Relaxed surfaces of Ba2TaHfO6 (Fm-3m)

Miller indices refer to the conventional cell with roughly a = 8.2 Å. A slab's termination, or an adsorbate's site, needn't be the most stable one. Unless it was free, the lattice is the bulk crystal's, which may come from another functional.

A (100) slab (6 Ba, 3 Hf, 18 O and 3 Ta atoms), relaxed in r2SCAN+rVV10 with the first 10 atoms held:
30
Lattice="5.8283 0 0 0 5.8283 0 0 0 26.1381" pbc="T T F"
Hf 0 0 12.021
O 1.482 1.482 12.021
O 4.346 1.482 12.021
Ta 2.914 2.914 12.021
O 1.482 4.346 12.021
O 4.346 4.346 12.021
O 2.914 2.914 14.047
O 0 0 14.117
Ba 2.914 0 14.082
Ba 0 2.914 14.082
O 1.425 1.425 7.927
O 4.404 1.425 7.927
O 1.425 4.404 7.927
O 4.404 4.404 7.927
Ta 0 0 8.016
Hf 2.914 2.914 7.972
O 0 0 9.924
Ba 2.914 0 9.902
Ba 0 2.914 9.902
O 2.914 2.914 9.958
O 1.43 1.43 16.147
O 4.398 1.43 16.147
O 1.43 4.398 16.147
O 4.398 4.398 16.147
Ta 0 0 16.173
Hf 2.914 2.914 16.184
O 0 0 18.113
Ba 2.914 0 18.19
Ba 0 2.914 18.19
O 2.914 2.914 18.188

A (100) slab (6 Ba, 3 Hf, 18 O and 3 Ta atoms), relaxed in r2SCAN+rVV10:
30
Lattice="5.8283 0 0 0 5.8283 0 0 0 28.1636" pbc="T T F"
Ba 2.914 0 7.908
O 2.914 2.914 8.021
Ta 2.914 2.914 9.831
Hf 0 0 9.975
O 1.512 1.435 10.028
O 4.316 1.435 10.028
O 1.512 4.393 10.028
O 4.316 4.393 10.028
Ba 0 2.914 11.941
Ba 2.914 0 12.004
O 2.914 2.914 12.028
O 0 0 12.073
Ta 0 0 14.082
O 1.415 1.421 14.082
O 4.413 1.421 14.082
Hf 2.914 2.914 14.082
O 1.415 4.407 14.082
O 4.413 4.407 14.082
O 0 0 16.091
O 2.914 2.914 16.135
Ba 2.914 0 16.159
Ba 0 2.914 16.222
O 1.512 1.435 18.136
O 4.316 1.435 18.136
O 1.512 4.393 18.136
O 4.316 4.393 18.136
Hf 0 0 18.189
Ta 2.914 2.914 18.333
O 2.914 2.914 20.143
Ba 2.914 0 20.255

A (111) slab (12 Ba, 6 Hf, 36 O and 6 Ta atoms), relaxed in r2SCAN+rVV10:
60
Lattice="5.8283 0 0 0 10.0949 0 0 0 30.0763" pbc="T T F"
Hf 0 3.364 8.224
Ba 0 7.002 8.85
Ba 2.914 1.244 8.881
O 0 1.616 9.056
O 1.487 4.195 9.108
O 4.342 4.195 9.108
O 2.914 6.651 9.234
O 1.396 9.273 9.272
O 4.433 9.273 9.272
Ta 2.914 5.11 10.226
Ta 0 10.041 10.261
Ba 2.914 8.379 11.337
O 1.417 0.888 11.467
O 4.411 0.888 11.467
O 2.914 3.412 11.493
O 1.471 5.848 11.452
O 4.357 5.848 11.452
O 0 8.468 11.518
Ba 0 3.371 11.554
Hf 2.914 1.692 12.627
Hf 0 6.723 12.654
Ba 2.914 5.063 13.835
Ba 0 10.08 13.847
O 1.432 2.535 13.892
O 4.396 2.535 13.892
O 0 5.015 13.866
O 1.48 7.566 13.881
O 4.348 7.566 13.881
O 2.914 10.058 13.862
Ta 0 3.365 15.038
Ta 2.914 8.412 15.038
O 0 1.715 16.21
Ba 2.914 1.667 16.241
O 1.432 4.195 16.184
O 4.396 4.195 16.184
Ba 0 6.745 16.229
O 2.914 6.767 16.215
O 1.48 9.258 16.196
O 4.348 9.258 16.196
Hf 0 0.007 17.422
Hf 2.914 5.038 17.449
Ba 0 3.359 18.523
O 1.471 0.882 18.625
O 4.357 0.882 18.625
O 2.914 3.318 18.583
O 1.417 5.842 18.609
O 4.411 5.842 18.609
O 0 8.357 18.558
Ba 2.914 8.446 18.74
Ta 2.914 1.619 19.85
Ta 0 6.784 19.815
O 2.914 0.078 20.842
O 1.396 7.552 20.804
O 4.433 7.552 20.804
O 1.487 2.535 20.968
O 4.342 2.535 20.968
O 0 5.114 21.02
Ba 2.914 5.485 21.195
Ba 0 9.823 21.226
Hf 0 3.366 21.853

A (210) slab (12 Ba, 6 Hf, 36 O and 6 Ta atoms), relaxed in r2SCAN+rVV10:
60
Lattice="8.2424 0 0 -4.1212 9.2153 0 0 0 26.8898" pbc="T T F"
O 0.009 1.943 8.088
Ba -2.128 6.443 8.115
Ba 6.274 0.533 8.82
O 4.319 8.173 8.871
Hf 0.034 3.604 8.999
O 6.126 3.792 8.991
O -0.219 8.251 8.987
O 2.189 3.567 9.237
Ta 4.143 3.638 9.353
Ba 1.933 0.828 9.563
O 4.167 5.529 9.77
O -0.07 5.592 9.847
O 4.329 1.917 10.143
Ta -0.006 7.4 10.642
Hf 4.064 7.404 10.647
O 1.982 7.437 10.731
O -0.047 2.895 10.841
O -2.047 7.288 10.834
O 0.009 0.069 11.582
Ba -1.97 4.696 11.756
Ba 1.965 4.714 11.751
O -0.065 9.03 11.768
Hf 4.146 1.804 12.333
O 2.038 1.883 12.349
Ta -0.003 1.828 12.511
O 6.234 1.836 12.512
O 0.026 6.374 12.614
O 4.04 6.442 12.624
O 4.112 3.743 13.34
Ba 2.024 8.312 13.44
O 0.01 3.629 13.55
Ba -2.024 8.275 13.45
O 0.081 0.93 14.266
O 4.096 0.999 14.276
O -2.113 5.536 14.378
Ta 4.124 5.544 14.379
O 2.083 5.49 14.541
Hf -0.025 5.568 14.557
Ba 2.156 2.658 15.139
Ba 6.091 2.676 15.134
O 0.065 7.557 15.122
O 4.112 7.303 15.308
O 4.169 4.477 16.049
O 6.168 0.084 16.055
Hf -4.064 9.184 16.243
O -1.982 9.151 16.159
Ta 0.006 9.188 16.248
O -0.208 5.455 16.747
O 4.191 1.781 17.043
O -0.046 1.843 17.119
Ba 2.188 6.544 17.327
Ta -0.022 3.734 17.537
O 1.932 3.805 17.652
O 6.237 3.581 17.898
Hf 4.087 3.769 17.891
O 0.219 8.337 17.902
O 3.923 8.415 18.019
Ba -2.152 6.839 18.07
Ba 6.249 0.929 18.775
O 4.112 5.429 18.802

A (110) slab (8 Ba, 4 Hf, 24 O and 4 Ta atoms), relaxed in r2SCAN+rVV10:
40
Lattice="5.8283 0 0 0 8.2424 0 0 0 27.4069" pbc="T T F"
O 1.461 0 8.13
O 4.368 0 8.13
Ba 2.914 1.916 8.92
Ba 2.914 6.326 8.92
Ta 0 0 9.239
O 0 2.053 9.466
Hf 0 4.121 9.512
O 0 6.189 9.466
O 1.55 4.121 10.72
O 4.278 4.121 10.72
O 1.397 0 10.901
O 4.431 0 10.901
Hf 2.914 0 12.204
Ba 0 1.998 12.245
Ta 2.914 4.121 12.233
Ba 0 6.244 12.245
O 2.914 2.109 12.268
O 2.914 6.133 12.268
O 1.466 4.121 13.585
O 4.363 4.121 13.585
O 1.448 0 13.822
O 4.38 0 13.822
O 0 2.012 15.139
O 0 6.231 15.139
Ta 0 0 15.174
Ba 2.914 2.123 15.162
Hf 0 4.121 15.203
Ba 2.914 6.119 15.162
O 1.517 4.121 16.506
O 4.311 4.121 16.506
O 1.364 0 16.687
O 4.464 0 16.687
Hf 2.914 0 17.895
O 2.914 2.068 17.941
O 2.914 6.174 17.941
Ta 2.914 4.121 18.167
Ba 0 2.205 18.487
Ba 0 6.037 18.487
O 1.453 4.121 19.276
O 4.375 4.121 19.276

A (100) slab (12 Ba, 6 Hf, 36 O and 6 Ta atoms), relaxed in r2SCAN+rVV10:
60
Lattice="5.8283 0 0 0 11.6565 0 0 0 28.2339" pbc="T T F"
Ba 2.914 0.224 8.042
Ba 0 8.916 7.985
O 2.914 9.073 8.04
O 0 11.406 7.992
Hf 0 0.129 9.927
O 1.431 7.373 9.913
O 4.398 7.373 9.913
Ta 2.914 8.765 9.887
O 1.513 1.493 10.05
O 4.315 1.493 10.05
Ta 2.914 3.077 10.065
O 1.486 4.396 10.071
O 4.342 4.396 10.071
Hf 0 5.837 10.064
O 1.486 10.191 10.116
O 4.342 10.191 10.116
O 2.914 2.766 12.044
Ba 0 2.883 12.021
O 0 5.907 12.034
Ba 2.914 5.899 12.034
O 2.914 8.681 12.026
Ba 0 8.81 12.032
Ba 2.914 11.651 12.025
O 0 0.048 12.152
O 1.424 4.401 14.028
O 4.405 4.401 14.028
Ta 0 0.008 14.107
Hf 2.914 2.914 14.117
Ta 0 5.82 14.127
O 1.428 7.258 14.117
O 4.4 7.258 14.117
Hf 2.914 8.742 14.117
O 1.428 10.227 14.117
O 4.4 10.227 14.117
O 1.424 1.427 14.206
O 4.405 1.427 14.206
O 0 5.781 16.082
Ba 0 2.946 16.213
O 2.914 3.063 16.19
Ba 2.914 5.834 16.209
Ba 0 8.675 16.202
O 2.914 8.804 16.207
O 0 11.578 16.199
Ba 2.914 11.585 16.199
O 1.486 7.294 18.117
O 4.342 7.294 18.117
O 1.486 1.433 18.163
O 4.342 1.433 18.163
Ta 2.914 2.751 18.169
O 1.513 4.335 18.183
O 4.315 4.335 18.183
Hf 0 11.648 18.17
Hf 0 5.7 18.307
Ta 2.914 8.72 18.346
O 1.431 10.112 18.321
O 4.398 10.112 18.321
Ba 2.914 5.604 20.192
O 0 6.079 20.242
O 2.914 8.411 20.194
Ba 0 8.569 20.249
